Relaxed point defects in Lu2Ge2O7 (C2/m)

Each is one defect in a periodic cell, named by the atoms that it adds and removes. Nearby atoms may have rearranged, and its site needn't be the most stable one. Unless it was free, the lattice is the bulk crystal's, which may come from another functional.

One O vacancy (Ge12Lu12O41, charge +2), loosely relaxed in r2SCAN:
65
Lattice="2.1451 0 -9.6706 1.0725 -8.9902 -4.8353 -10.2933 -4.4951 -0.0253" pbc="T T T"
O -5.705 -12.04 -13.534
O -2.321 -10.409 -13.454
O 0.359 -8.999 -13.247
Ge -2.581 -8.953 -12.505
O -4.101 -8.702 -11.669
Ge -5.885 -8.978 -11.642
Ge 0.366 -8.965 -11.514
O -1.465 -8.987 -11.064
O 1.835 -4.536 -10.996
O -6.26 -7.49 -10.777
O -6.1 -10.456 -10.724
O 0.703 -7.469 -10.696
O -2.641 -5.944 -10.736
Lu -4.7 -6.344 -9.879
Lu -4.699 -11.739 -9.663
Lu -8.096 -10.741 -9.673
Lu 2.096 -2.753 -9.693
Lu -1.299 -1.75 -9.716
Lu -1.309 -7.138 -9.493
O -6.67 -12.034 -8.655
O -3.236 -10.458 -8.696
O -6.707 -6.018 -8.675
O -3.374 -7.544 -8.635
O 0.256 -5.99 -8.599
O 0.1 -3.031 -8.647
O -7.821 -8.956 -8.377
O -0.935 -8.979 -8.368
O -4.542 -4.493 -8.309
Ge -6.373 -4.52 -7.859
Ge -3.594 -9.035 -7.715
O -1.907 -4.791 -7.709
Ge -0.125 -4.508 -7.728
O -5.272 -9.389 -7.296
O 1.598 -8.954 -7.295
Ge -6.937 -9.009 -6.865
Ge -3.426 -4.534 -6.87
Ge -0.084 -8.976 -6.822
O -2.773 -8.995 -6.164
O -6.362 -4.489 -6.126
O 0.53 -4.46 -6.11
O -7.338 -10.447 -5.918
O -7.15 -7.558 -5.896
O -0.4 -7.507 -5.902
O -3.803 -5.951 -5.901
O -3.678 -3.08 -5.916
O -0.307 -1.445 -5.837
Lu -5.828 -11.659 -4.991
Lu -2.368 -7.263 -4.872
Lu -9.166 -7.263 -4.848
Lu -5.784 -6.224 -4.829
Lu 1.011 -6.22 -4.849
Lu -2.325 -1.819 -4.712
O -4.349 -7.538 -3.805
O -7.753 -5.972 -3.799
O -1.012 -5.922 -3.803
O -0.823 -3.036 -3.778
O -8.686 -9.022 -3.59
O -5.355 -4.494 -3.541
Ge -8.069 -4.499 -2.885
Ge -1.214 -4.474 -2.826
O -2.863 -4.094 -2.337
Ge -4.555 -4.451 -1.98
O -7.235 -4.503 -1.331
O -4.922 -3.027 -1.004
O -1.454 -1.442 -1.045

One O vacancy (Ge12Lu12O41, charge -2), loosely relaxed in r2SCAN:
65
Lattice="2.1451 0 -9.6706 1.0725 -8.9902 -4.8353 -10.2933 -4.4951 -0.0253" pbc="T T T"
O -5.69 -12.13 -13.481
O -2.244 -10.555 -13.507
O -0.332 -9.007 -13.08
Ge -2.356 -9.024 -12.607
O -4.18 -9.168 -12.439
Ge 1.158 -8.88 -11.859
Ge -5.778 -9.015 -11.747
O 1.676 -4.48 -10.959
O -1.914 -8.976 -10.899
O -6.067 -7.564 -10.776
O -6.141 -10.427 -10.731
O 0.636 -7.499 -10.671
O -2.657 -5.936 -10.739
Lu -4.689 -11.733 -9.726
Lu -8.084 -7.259 -9.681
Lu -1.298 -7.279 -9.683
Lu -4.707 -6.208 -9.683
Lu 2.078 -6.229 -9.684
Lu -1.315 -1.754 -9.641
O -6.752 -12.052 -8.753
O -6.642 -5.988 -8.695
O -3.306 -10.46 -8.632
O -3.349 -7.551 -8.628
O 0.061 -5.922 -8.59
O 0.137 -3.059 -8.635
O -4.09 -4.511 -8.468
O -7.681 -9.007 -8.408
O -0.932 -8.995 -8.328
Ge -3.566 -9.013 -7.668
Ge -0.227 -4.47 -7.62
Ge -7.162 -4.606 -7.508
O -5.204 -9.087 -7.019
O -1.825 -4.316 -6.927
Ge -6.956 -9.026 -6.807
Ge -0.09 -8.993 -6.784
Ge -3.649 -4.462 -6.76
O -5.673 -4.479 -6.287
O -2.65 -9.002 -6.158
O 0.78 -4.505 -6.167
O -7.266 -10.51 -5.906
O -7.216 -7.541 -5.895
O -3.708 -6.01 -5.873
O -3.761 -2.93 -5.861
O -0.314 -1.357 -5.886
O -0.353 -7.537 -5.822
Lu -5.778 -6.222 -4.905
Lu 1.047 -2.718 -4.889
Lu -2.291 -1.702 -4.901
Lu -5.858 -11.785 -4.795
Lu -9.197 -10.768 -4.807
Lu -2.371 -7.264 -4.792
O -7.796 -5.95 -3.874
O -4.441 -7.476 -3.823
O -0.934 -5.946 -3.801
O -0.883 -2.977 -3.79
O -8.929 -8.981 -3.529
O -5.5 -4.485 -3.538
Ge -8.059 -4.494 -2.913
Ge -1.193 -4.46 -2.889
O -2.945 -4.4 -2.677
O 0.535 -0.001 -2.421
Ge -4.584 -4.474 -2.028
O -7.22 -4.492 -1.368
O -4.844 -3.027 -1.063
O -1.396 -1.435 -0.943

One O vacancy (Ge12Lu12O41, charge -1, atomic moments summing to 0.8 μB), loosely relaxed in r2SCAN:
65
Lattice="2.1451 0 -9.6706 1.0725 -8.9902 -4.8353 -10.2933 -4.4951 -0.0253" pbc="T T T"
O -5.591 -12.029 -13.554
O -2.133 -10.48 -13.511
O 0.197 -8.985 -13.109
Ge -2.513 -9.03 -12.579
O -4.248 -9.319 -12.369
Ge -5.858 -9.051 -11.715
Ge 1.268 -8.992 -11.607
O -1.843 -8.988 -10.966
O 1.699 -4.494 -10.969
O -6.046 -7.588 -10.75
O -6.225 -10.471 -10.733
O 0.681 -7.519 -10.665
O -2.754 -5.985 -10.735
Lu -4.782 -11.772 -9.738
Lu -8.086 -7.256 -9.724
Lu -1.294 -7.262 -9.729
Lu -4.711 -6.223 -9.636
Lu 2.082 -6.229 -9.644
Lu -1.224 -1.716 -9.629
O -6.762 -12.032 -8.673
O -6.686 -5.967 -8.702
O -3.423 -10.41 -8.634
O -3.251 -7.501 -8.631
O 0.043 -5.898 -8.615
O 0.221 -3.015 -8.633
O -7.703 -8.991 -8.399
O -0.946 -9.003 -8.365
O -4.162 -4.497 -8.4
Ge -7.273 -4.494 -7.759
Ge -3.568 -8.942 -7.664
Ge -0.146 -4.435 -7.651
O -5.215 -8.603 -7.097
O -1.757 -4.165 -6.998
Ge -0.098 -8.986 -6.822
Ge -6.934 -8.92 -6.82
Ge -3.492 -4.455 -6.788
O -6.201 -4.501 -6.259
O 0.788 -4.5 -6.163
O -2.673 -8.987 -6.142
O -7.119 -10.417 -5.911
O -7.322 -7.473 -5.886
O -0.344 -7.524 -5.866
O -3.873 -3.005 -5.856
O -3.724 -5.923 -5.844
O -0.414 -1.456 -5.813
Lu -9.155 -10.742 -4.889
Lu -5.805 -6.221 -4.947
Lu -2.392 -1.729 -4.879
Lu -5.758 -11.757 -4.817
Lu -2.343 -7.266 -4.751
Lu 1.006 -2.742 -4.805
O -4.423 -7.562 -3.852
O -7.799 -5.965 -3.831
O -0.828 -6.013 -3.811
O -1.032 -3.07 -3.786
O -5.477 -4.499 -3.554
O -8.938 -8.984 -3.531
Ge -1.217 -4.566 -2.877
Ge -8.051 -4.504 -2.874
O -2.935 -4.884 -2.596
O 0.535 -0.017 -2.421
Ge -4.582 -4.544 -2.031
O -7.205 -4.483 -1.331
O -4.728 -3.077 -1.063
O -1.392 -1.456 -1.022

One O vacancy (Ge12Lu12O41, charge +1, atomic moments summing to 0.7 μB), loosely relaxed in r2SCAN:
65
Lattice="2.1451 0 -9.6706 1.0725 -8.9902 -4.8353 -10.2933 -4.4951 -0.0253" pbc="T T T"
O -5.721 -12.032 -13.521
O -2.33 -10.415 -13.468
O 0.225 -9.014 -13.19
Ge -2.538 -8.956 -12.492
O -4.171 -8.653 -11.891
Ge -5.904 -8.971 -11.662
Ge 1.176 -8.98 -11.681
O -1.625 -8.987 -10.996
O 1.874 -4.524 -11.022
O -6.24 -7.493 -10.754
O -6.083 -10.443 -10.715
O 0.777 -7.527 -10.719
O -2.684 -5.945 -10.719
Lu -4.696 -6.335 -9.835
Lu -8.109 -10.734 -9.683
Lu -1.256 -7.254 -9.683
Lu 2.098 -2.76 -9.696
Lu -1.316 -1.755 -9.663
Lu -4.696 -11.73 -9.633
O -3.209 -10.476 -8.681
O -3.329 -7.544 -8.656
O -6.735 -6.018 -8.653
O 0.138 -3.026 -8.651
O -6.686 -12.03 -8.638
O 0.193 -5.986 -8.649
O -7.824 -8.967 -8.369
O -0.96 -8.979 -8.354
O -4.582 -4.5 -8.285
Ge -6.432 -4.516 -7.831
Ge -0.148 -4.511 -7.754
Ge -3.543 -9.031 -7.727
O -1.939 -4.546 -7.711
O -5.255 -9.316 -7.356
O 1.573 -8.944 -7.278
Ge -6.915 -9.004 -6.87
Ge -0.117 -8.984 -6.813
Ge -3.456 -4.514 -6.849
O -2.767 -9.007 -6.152
O -6.363 -4.491 -6.099
O 0.524 -4.485 -6.137
O -7.307 -10.437 -5.906
O -7.162 -7.561 -5.891
O -0.407 -7.522 -5.873
O -3.792 -5.951 -5.899
O -3.741 -3.067 -5.899
O -0.271 -1.436 -5.867
Lu -5.83 -11.675 -4.96
Lu -9.199 -7.271 -4.865
Lu 1.004 -6.221 -4.865
Lu -2.306 -1.719 -4.863
Lu -2.381 -7.287 -4.828
Lu -5.795 -6.24 -4.802
O -4.352 -7.536 -3.82
O -7.785 -5.964 -3.807
O -1.015 -5.919 -3.814
O -0.896 -3.028 -3.814
O -8.789 -9.026 -3.58
O -5.337 -4.5 -3.532
Ge -8.097 -4.499 -2.876
Ge -1.212 -4.465 -2.838
O -2.828 -4.247 -2.174
Ge -4.556 -4.461 -1.96
O -7.263 -4.51 -1.321
O -4.938 -3.017 -1.02
O -1.459 -1.442 -1.018

One O vacancy (Ge12Lu12O41), loosely relaxed in r2SCAN:
65
Lattice="2.1451 0 -9.6706 1.0725 -8.9902 -4.8353 -10.2933 -4.4951 -0.0253" pbc="T T T"
O -2.042 -10.419 -13.515
O 0.292 -8.899 -13.184
Ge -2.531 -8.993 -12.584
O -4.252 -9.337 -12.362
Ge -5.869 -8.99 -11.726
Ge 1.058 -9.03 -11.6
O -1.793 -8.952 -10.992
O 1.681 -4.441 -10.93
O -6.219 -10.438 -10.773
O -6.065 -7.538 -10.742
O -2.713 -5.929 -10.691
O 0.712 -7.58 -10.644
Lu -4.75 -11.718 -9.749
Lu -1.334 -7.274 -9.662
Lu 2.102 -6.211 -9.659
Lu -4.748 -6.129 -9.67
Lu -8.072 -7.244 -9.601
Lu -1.134 -1.664 -9.644
O -6.72 -11.991 -8.708
O -3.342 -10.425 -8.657
O -6.696 -5.866 -8.675
O 0.077 -5.912 -8.674
O -3.452 -7.564 -8.609
O 0.187 -3.037 -8.583
O -4.277 -4.291 -8.499
O -0.901 -8.99 -8.352
O -7.604 -9.028 -8.343
Ge -7.123 -4.266 -7.843
Ge -0.228 -4.496 -7.667
Ge -3.616 -9.025 -7.62
O -8.665 -13.16 -7.163
O -1.877 -4.507 -7.098
O -8.591 -4.911 -6.901
O -5.181 -9.449 -6.84
Ge -0.086 -8.921 -6.796
Ge -3.657 -4.436 -6.848
Ge -6.935 -9.111 -6.722
O -6.032 -4.413 -6.337
O -2.636 -8.94 -6.153
O 0.726 -4.55 -6.173
O -3.858 -5.956 -5.953
O -0.43 -7.452 -5.879
O -3.815 -2.978 -5.879
O -0.503 -1.505 -5.891
O -7.198 -7.621 -5.831
O -7.265 -10.558 -5.732
Lu -5.47 -11.626 -5.097
Lu -5.857 -6.154 -4.953
Lu 1.033 -2.728 -4.916
Lu -2.401 -7.154 -4.793
Lu 1.034 -6.265 -4.838
Lu -2.411 -1.728 -4.839
O -4.458 -7.515 -3.855
O -0.831 -6.011 -3.753
O -7.889 -5.91 -3.847
O -0.973 -3.034 -3.808
O -5.463 -4.475 -3.565
O -8.953 -8.949 -3.548
Ge -1.16 -4.515 -2.872
Ge -8.09 -4.436 -2.895
O -2.904 -4.863 -2.745
Ge -4.507 -4.559 -2.084
O -7.175 -4.427 -1.388
O -4.571 -3.056 -1.135
O -1.295 -1.401 -0.987

One interstitial Lu atom (Ge12Lu13O42, charge +3), loosely relaxed in r2SCAN:
67
Lattice="2.1451 0 -9.6706 1.0725 -8.9902 -4.8353 -10.2933 -4.4951 -0.0253" pbc="T T T"
O -5.395 -11.898 -13.497
O -2.173 -10.492 -13.27
O 0.149 -8.901 -13.132
O -4.402 -8.965 -12.599
Ge -2.638 -8.914 -12.565
O 2.728 -8.354 -12.509
Ge -5.93 -8.982 -11.698
Ge 1.202 -8.764 -11.731
O -1.898 -8.976 -10.968
O 1.654 -4.446 -10.977
O -6.209 -10.424 -10.731
O -6.072 -7.54 -10.702
O -2.643 -6.024 -10.669
O 0.687 -7.523 -10.601
Lu -4.858 -11.765 -9.693
Lu -8.087 -7.216 -9.712
Lu -4.7 -6.165 -9.674
Lu -1.327 -7.378 -9.569
Lu 2.077 -6.147 -9.625
Lu -1.28 -1.738 -9.334
O -6.864 -12.068 -8.667
O -6.71 -5.854 -8.69
O -3.599 -10.372 -8.571
O -0.027 -5.896 -8.562
O 0.262 -3.013 -8.583
O -3.397 -7.524 -8.53
O -0.795 -9.276 -8.414
O -7.656 -8.937 -8.404
O -4.193 -4.407 -8.43
Ge -6.916 -4.361 -7.786
Ge -3.836 -8.922 -7.563
Ge -0.149 -4.425 -7.605
O -1.787 -3.842 -7.027
Ge 0.034 -9.03 -6.841
Ge -3.535 -4.409 -6.812
Ge -7.119 -8.988 -6.737
O -5.316 -9.033 -6.646
O -2.677 -9.205 -6.221
O -6.234 -4.508 -6.184
O 0.743 -4.522 -6.094
O 0.007 -1.35 -6.075
O -0.354 -7.564 -5.969
O -3.735 -5.933 -5.965
O -7.369 -10.532 -5.938
O -7.34 -7.466 -5.882
O -3.912 -3.018 -5.777
Lu -2.071 -1.897 -5.695
Lu -5.713 -11.591 -4.941
Lu -2.385 -7.31 -4.945
Lu -5.804 -6.251 -4.899
Lu -9.189 -7.22 -4.796
Lu 1.053 -6.358 -4.748
O -4.357 -7.534 -3.887
O -1.029 -6.013 -3.9
O -1.161 -2.971 -3.909
O -7.763 -5.973 -3.769
O -5.419 -4.514 -3.551
O -9.201 -8.984 -3.43
Ge -1.091 -4.545 -2.963
Ge -8.013 -4.513 -2.82
Lu -2.964 -2.165 -2.678
O -2.897 -4.36 -2.571
O -9.595 -4.768 -2.025
Ge -4.618 -4.591 -1.983
O -6.968 -4.41 -1.384
O -4.571 -2.98 -1.142
O -1.53 -1.541 -1.099

One interstitial Lu atom (Ge12Lu13O42, charge +2, atomic moments summing to 0.7 μB), loosely relaxed in r2SCAN:
67
Lattice="2.1451 0 -9.6706 1.0725 -8.9902 -4.8353 -10.2933 -4.4951 -0.0253" pbc="T T T"
O -5.427 -11.967 -13.609
O -2.167 -10.483 -13.34
O 0.192 -8.925 -13.121
O -4.39 -9.069 -12.597
Ge -2.636 -8.919 -12.615
O -7.523 -12.827 -12.407
Ge -5.905 -9.036 -11.677
Ge 1.218 -8.766 -11.702
O -1.893 -8.935 -11.034
O 1.663 -4.466 -10.974
O -6.228 -10.481 -10.718
O -5.997 -7.612 -10.652
O -2.637 -6.068 -10.658
O 0.682 -7.511 -10.598
Lu -8.086 -7.15 -9.843
Lu -4.912 -11.822 -9.646
Lu -4.669 -6.202 -9.616
Lu 2.067 -6.159 -9.585
Lu -1.304 -7.418 -9.548
Lu -1.25 -1.732 -9.373
O -6.712 -5.882 -8.69
O -6.942 -12.18 -8.614
O -1.064 -9.498 -8.625
O -0.046 -5.844 -8.57
O 0.313 -2.962 -8.601
O -3.309 -7.521 -8.536
O -3.928 -10.378 -8.368
O -7.664 -8.907 -8.439
O -4.178 -4.409 -8.379
Ge -6.918 -4.383 -7.803
Ge -0.137 -4.366 -7.622
Ge -3.897 -8.827 -7.521
Ge 0.123 -8.986 -7.022
O -1.771 -3.763 -7.047
Ge -7.12 -8.821 -6.778
O -5.376 -8.269 -6.761
Ge -3.5 -4.347 -6.76
O -2.778 -9.191 -6.183
O -6.152 -4.506 -6.233
O 0.749 -4.514 -6.108
O 0.022 -1.327 -6.015
O -7.167 -10.359 -5.921
O -7.507 -7.332 -5.935
O -3.625 -5.879 -5.927
O -0.284 -7.659 -5.835
O -3.905 -2.962 -5.702
Lu -2.054 -1.814 -5.65
Lu -5.776 -6.319 -5.03
Lu -5.684 -11.651 -4.92
Lu -2.322 -7.321 -4.933
Lu -9.211 -10.801 -4.819
Lu -9.235 -7.217 -4.717
O -4.348 -7.541 -3.927
O -0.982 -6.032 -3.858
O -1.173 -3.029 -3.898
O -7.676 -6.062 -3.76
O -5.398 -4.574 -3.586
O -9.148 -9.004 -3.418
Ge -1.151 -4.567 -2.932
Ge -8.02 -4.65 -2.774
Lu -3.066 -2.169 -2.721
O -2.931 -4.381 -2.544
Ge -4.672 -4.632 -1.978
O -9.528 -5.147 -1.924
O -6.905 -4.469 -1.384
O -1.599 -1.516 -1.221
O -4.605 -3.026 -1.113

One interstitial Lu atom (Ge12Lu13O42, charge +1), loosely relaxed in r2SCAN:
67
Lattice="2.1451 0 -9.6706 1.0725 -8.9902 -4.8353 -10.2933 -4.4951 -0.0253" pbc="T T T"
O -5.471 -11.98 -13.548
O -2.294 -10.38 -13.436
O 0.111 -8.896 -13.14
Ge -2.622 -8.841 -12.589
O -4.383 -8.745 -12.538
O 2.67 -8.532 -12.445
Ge -5.932 -8.992 -11.709
Ge 1.107 -8.83 -11.685
O -1.838 -8.973 -11.02
O 1.696 -4.504 -10.955
O -6.132 -10.437 -10.732
O -6.142 -7.547 -10.72
O -2.626 -6.107 -10.674
O 0.73 -7.541 -10.557
Lu -4.684 -11.742 -9.688
Lu -4.642 -6.337 -9.673
Lu -8.144 -10.675 -9.607
Lu -8.073 -7.265 -9.637
Lu -1.338 -7.453 -9.496
Lu -1.364 -1.744 -9.269
O -2.865 -10.802 -8.962
O -6.727 -12.037 -8.67
O -6.68 -5.896 -8.691
O -0.007 -5.92 -8.554
O -4.176 -4.544 -8.574
O 0.243 -3.046 -8.617
O -3.337 -7.652 -8.504
O -0.631 -9.272 -8.34
O -7.622 -8.972 -8.32
Ge -6.967 -4.422 -7.769
Ge -4.141 -9.107 -7.615
Ge -0.178 -4.44 -7.616
O -1.832 -3.819 -7.137
Ge -3.547 -4.439 -6.96
O -8.402 -13.287 -6.769
Ge 0.144 -8.957 -6.784
Ge -6.976 -8.768 -6.685
O -5.319 -8.086 -6.477
O -4.117 -2.914 -6.326
O -2.777 -9.34 -6.216
O -6.259 -4.518 -6.176
O -0.401 -7.51 -5.961
O -7.635 -7.294 -5.969
O 0.586 -4.545 -6.048
O -0.214 -1.396 -6.036
O -3.672 -5.819 -5.913
O -7.184 -10.293 -5.816
Lu -2.339 -1.966 -5.548
Lu -2.438 -7.372 -5.032
Lu -5.849 -6.326 -5.014
Lu -5.745 -11.694 -4.931
Lu 1.061 -6.314 -4.809
Lu 0.933 -2.724 -4.741
O -1.034 -6.095 -3.868
O -4.326 -7.422 -3.837
O -7.884 -5.971 -3.771
O -1.186 -3.069 -3.819
O -5.388 -4.574 -3.604
O -9.162 -9.034 -3.452
Ge -1.165 -4.651 -2.903
Ge -7.943 -4.49 -2.849
Lu -2.863 -2.178 -2.47
O -2.909 -4.418 -2.419
Ge -4.686 -4.646 -1.979
O -6.861 -4.507 -1.433
O -4.613 -3.039 -1.106
O -1.337 -1.435 -0.989

Lu in place of one Ge atom (Ge11Lu13O42, charge -1), loosely relaxed in r2SCAN:
66
Lattice="2.1451 0 -9.6706 1.0725 -8.9902 -4.8353 -10.2933 -4.4951 -0.0253" pbc="T T T"
O -5.631 -11.705 -13.547
O -2.126 -10.465 -13.434
O 0.377 -9.049 -13.191
O -4.229 -8.859 -12.616
Ge -2.467 -8.992 -12.525
Ge -5.802 -9.051 -11.805
Ge 0.919 -8.86 -11.526
O -7.675 -12.942 -11.339
O 1.828 -4.675 -11.06
O -1.877 -8.989 -10.879
O -5.941 -10.487 -10.789
O -6.081 -7.604 -10.841
O 0.346 -7.364 -10.783
O -2.754 -5.912 -10.63
Lu -8.118 -7.415 -9.81
Lu 2.172 -6.437 -9.815
Lu -4.837 -6.221 -9.701
Lu -1.235 -1.77 -9.68
Lu -4.642 -11.825 -9.618
Lu -1.407 -7.186 -9.532
O -6.81 -6.153 -8.796
O 0.147 -3.138 -8.733
O -6.617 -12.005 -8.639
O -3.332 -10.468 -8.569
O -3.472 -7.572 -8.638
O 0.239 -6.033 -8.599
O -7.604 -9.104 -8.521
O -1.02 -8.957 -8.303
O -4.543 -4.456 -8.338
O 1.561 -9.04 -7.685
Ge -0.22 -4.556 -7.747
Ge -3.598 -9.001 -7.622
O -1.971 -4.771 -7.58
Lu -7.011 -4.443 -7.638
Ge -0.007 -9.029 -6.861
Ge -6.946 -8.941 -6.909
O -5.177 -8.964 -6.834
Ge -3.623 -4.575 -6.816
O 0.583 -4.376 -6.197
O -2.632 -9.031 -6.148
O -7.286 -10.413 -6.015
O -7.285 -7.456 -5.987
O -5.791 -4.595 -5.984
O -3.694 -6.075 -5.881
O -0.224 -7.605 -5.849
O -3.63 -3.096 -5.839
O -0.441 -1.392 -5.837
Lu -5.847 -11.632 -4.858
Lu 1.084 -6.135 -4.933
Lu -2.269 -7.318 -4.845
Lu -5.717 -6.361 -4.777
Lu 1.052 -2.674 -4.843
Lu -2.388 -1.716 -4.767
O -0.974 -5.903 -3.91
O -7.72 -5.98 -3.831
O -0.916 -2.99 -3.782
O -4.164 -7.525 -3.728
O -8.946 -8.942 -3.586
O -5.426 -4.578 -3.422
Ge -8.025 -4.501 -2.919
Ge -1.195 -4.49 -2.897
O -2.864 -4.254 -2.358
Ge -4.551 -4.477 -1.912
O -7.4 -4.444 -1.282
O -1.337 -1.496 -1.071
O -4.893 -3.017 -0.99

Lu in place of one Ge atom (Ge11Lu13O42, charge +1), loosely relaxed in r2SCAN:
66
Lattice="2.1451 0 -9.6706 1.0725 -8.9902 -4.8353 -10.2933 -4.4951 -0.0253" pbc="T T T"
O -5.715 -11.776 -13.677
O -2.209 -10.492 -13.469
O 0.434 -8.996 -13.281
Ge -2.543 -9.06 -12.525
Ge -5.882 -9.106 -11.732
O -4.084 -9.006 -11.727
Ge 0.365 -8.997 -11.543
O -1.457 -9.047 -11.075
O 1.831 -4.703 -11.069
O -6.14 -10.592 -10.804
O -6.203 -7.646 -10.825
O 0.644 -7.468 -10.764
O -2.663 -5.921 -10.727
Lu 2.09 -2.887 -9.838
Lu -1.286 -1.719 -9.785
Lu -8.1 -10.888 -9.68
Lu -4.85 -6.352 -9.748
Lu -1.307 -7.147 -9.577
Lu -4.712 -11.641 -9.522
O -6.816 -6.222 -8.821
O 0.049 -3.086 -8.82
O -3.273 -7.448 -8.651
O -3.184 -10.452 -8.591
O 0.196 -6.003 -8.601
O -6.597 -11.925 -8.437
O -7.923 -9.028 -8.425
O -0.99 -8.98 -8.387
O -4.684 -4.513 -8.189
O -5.324 -9.017 -7.845
Ge -3.561 -8.94 -7.767
Lu -6.966 -4.499 -7.781
Ge -0.142 -4.476 -7.773
O 1.59 -8.978 -7.711
O -1.913 -4.714 -7.538
Ge -6.88 -8.891 -7.011
Ge 0.009 -8.977 -6.926
Ge -3.514 -4.514 -6.841
O 0.628 -4.288 -6.214
O -2.92 -8.944 -6.141
O -7.109 -10.294 -5.983
O -7.052 -7.464 -5.968
O -0.308 -7.539 -5.955
O -8.122 -4.576 -5.906
O -0.38 -1.508 -5.901
O -3.837 -5.922 -5.814
O -3.785 -3.076 -5.843
O -6.635 -4.505 -5.693
Lu 1.1 -6.085 -5.037
Lu -5.879 -11.706 -4.895
Lu -2.309 -7.248 -4.91
Lu -9.078 -7.094 -4.898
Lu -5.729 -6.295 -4.667
Lu -2.318 -1.868 -4.697
O -0.937 -5.879 -3.97
O -0.742 -2.993 -3.764
O -8.684 -8.951 -3.678
O -4.264 -7.6 -3.74
O -7.629 -6.082 -3.582
O -5.384 -4.472 -3.474
Ge -7.995 -4.508 -2.864
Ge -1.147 -4.494 -2.918
O -2.841 -4.138 -2.523
Ge -4.495 -4.45 -1.966
O -7.38 -4.522 -1.219
O -1.409 -1.423 -1.13
O -4.907 -3.033 -1.011

Lu in place of one Ge atom (Ge11Lu13O42, charge +3, atomic moments summing to 1.8 μB), loosely relaxed in r2SCAN:
66
Lattice="2.1451 0 -9.6706 1.0725 -8.9902 -4.8353 -10.2933 -4.4951 -0.0253" pbc="T T T"
O -5.723 -11.842 -13.646
O -2.309 -10.443 -13.431
O 0.384 -8.979 -13.268
Ge -2.584 -9.008 -12.477
Ge -5.88 -9.058 -11.683
O -4.107 -8.683 -11.652
Ge 0.349 -8.985 -11.532
O -1.461 -9.044 -11.057
O 1.82 -4.7 -11.056
O -6.306 -7.474 -10.945
O -2.593 -5.912 -10.761
O -6.094 -10.507 -10.725
O 0.682 -7.486 -10.714
Lu -4.64 -6.405 -9.944
Lu 1.978 -2.942 -9.843
Lu -1.329 -1.699 -9.737
Lu -8.122 -10.839 -9.624
Lu -4.689 -11.599 -9.457
Lu -1.277 -7.152 -9.531
O -6.616 -6.532 -8.867
O 0.018 -3.085 -8.772
O -3.288 -7.485 -8.66
O -3.143 -10.46 -8.594
O 0.206 -5.99 -8.564
O -6.631 -11.99 -8.512
O -7.902 -9.007 -8.411
O -1.008 -8.998 -8.363
O -4.638 -4.563 -8.275
Lu -6.798 -4.673 -8.028
O -5.292 -9.262 -7.74
Ge -3.545 -8.965 -7.747
O 1.54 -8.981 -7.674
Ge -0.179 -4.481 -7.728
O -1.935 -4.761 -7.537
Ge -6.863 -8.899 -6.998
Ge -0.036 -8.975 -6.891
Ge -3.531 -4.518 -6.855
O 0.594 -4.322 -6.17
O -2.89 -8.943 -6.131
O -7.965 -4.53 -6.067
O -7.18 -10.298 -5.967
O -7.047 -7.421 -6.019
O -0.328 -7.524 -5.936
O -6.606 -4.448 -5.885
O -3.822 -3.074 -5.873
O -0.323 -1.479 -5.881
O -3.891 -5.92 -5.838
Lu 1.066 -6.111 -5.003
Lu -5.865 -11.667 -4.934
Lu -9.121 -7.171 -4.862
Lu -2.331 -7.237 -4.907
Lu -5.709 -6.306 -4.656
Lu -2.307 -1.883 -4.705
O -0.955 -5.884 -3.943
O -4.279 -7.576 -3.723
O -7.666 -6.018 -3.683
O -0.737 -3 -3.735
O -8.647 -8.978 -3.639
O -5.373 -4.476 -3.496
Ge -1.171 -4.501 -2.906
Ge -8.067 -4.511 -2.849
O -2.829 -4.05 -2.492
Ge -4.477 -4.416 -1.987
O -7.437 -4.531 -1.205
O -4.937 -3.018 -1.02
O -1.414 -1.387 -1.033

Lu in place of one Ge atom (Ge11Lu13O42, atomic moments summing to 0.9 μB), loosely relaxed in r2SCAN:
66
Lattice="2.1451 0 -9.6706 1.0725 -8.9902 -4.8353 -10.2933 -4.4951 -0.0253" pbc="T T T"
O -5.629 -11.614 -13.485
O -2.102 -10.478 -13.428
O 0.38 -9.045 -13.22
O -4.222 -8.857 -12.666
Ge -2.457 -8.996 -12.538
Ge -5.784 -9.056 -11.834
Ge 0.918 -8.867 -11.554
O -7.667 -12.963 -11.377
O 1.891 -4.687 -11.087
O -5.915 -10.538 -10.865
O -1.891 -8.979 -10.886
O -6.042 -7.647 -10.81
O 0.353 -7.374 -10.8
O -2.774 -5.913 -10.628
Lu -8.111 -7.432 -9.822
Lu 2.175 -6.461 -9.835
Lu -4.824 -6.23 -9.706
Lu -1.213 -1.783 -9.706
Lu -4.633 -11.836 -9.593
Lu -1.403 -7.185 -9.541
O -6.815 -6.14 -8.813
O 0.183 -3.132 -8.738
O -6.604 -12.01 -8.642
O -3.334 -10.465 -8.585
O -3.477 -7.559 -8.612
O 0.27 -6.049 -8.611
O -7.585 -9.12 -8.525
O -1.034 -8.961 -8.315
O -4.589 -4.434 -8.301
Ge -0.175 -4.562 -7.779
O 1.543 -9.04 -7.734
O -1.943 -4.785 -7.678
Lu -7.004 -4.431 -7.678
Ge -3.6 -9.008 -7.623
Ge -6.941 -8.969 -6.904
Ge -0.013 -9.029 -6.878
Ge -3.529 -4.573 -6.867
O -5.173 -9.03 -6.806
O -2.62 -9.039 -6.159
O 0.547 -4.37 -6.193
O -7.324 -10.454 -6.03
O -7.29 -7.49 -5.976
O -0.215 -7.606 -5.855
O -3.733 -6.04 -5.903
O -5.935 -4.626 -5.937
O -0.454 -1.395 -5.863
O -3.654 -3.132 -5.849
Lu -5.821 -11.599 -4.877
Lu -2.28 -7.321 -4.868
Lu 1.039 -6.102 -4.95
Lu 1.039 -2.653 -4.847
Lu -2.392 -1.709 -4.793
Lu -5.738 -6.403 -4.74
O -1.012 -5.883 -3.92
O -7.715 -5.984 -3.798
O -0.942 -2.993 -3.789
O -4.15 -7.528 -3.736
O -8.943 -8.925 -3.603
O -5.356 -4.589 -3.434
Ge -8.048 -4.492 -2.908
Ge -1.211 -4.483 -2.881
O -2.815 -4.232 -2.167
Ge -4.539 -4.478 -1.897
O -7.44 -4.426 -1.26
O -1.309 -1.494 -1.079
O -4.918 -3.015 -0.993
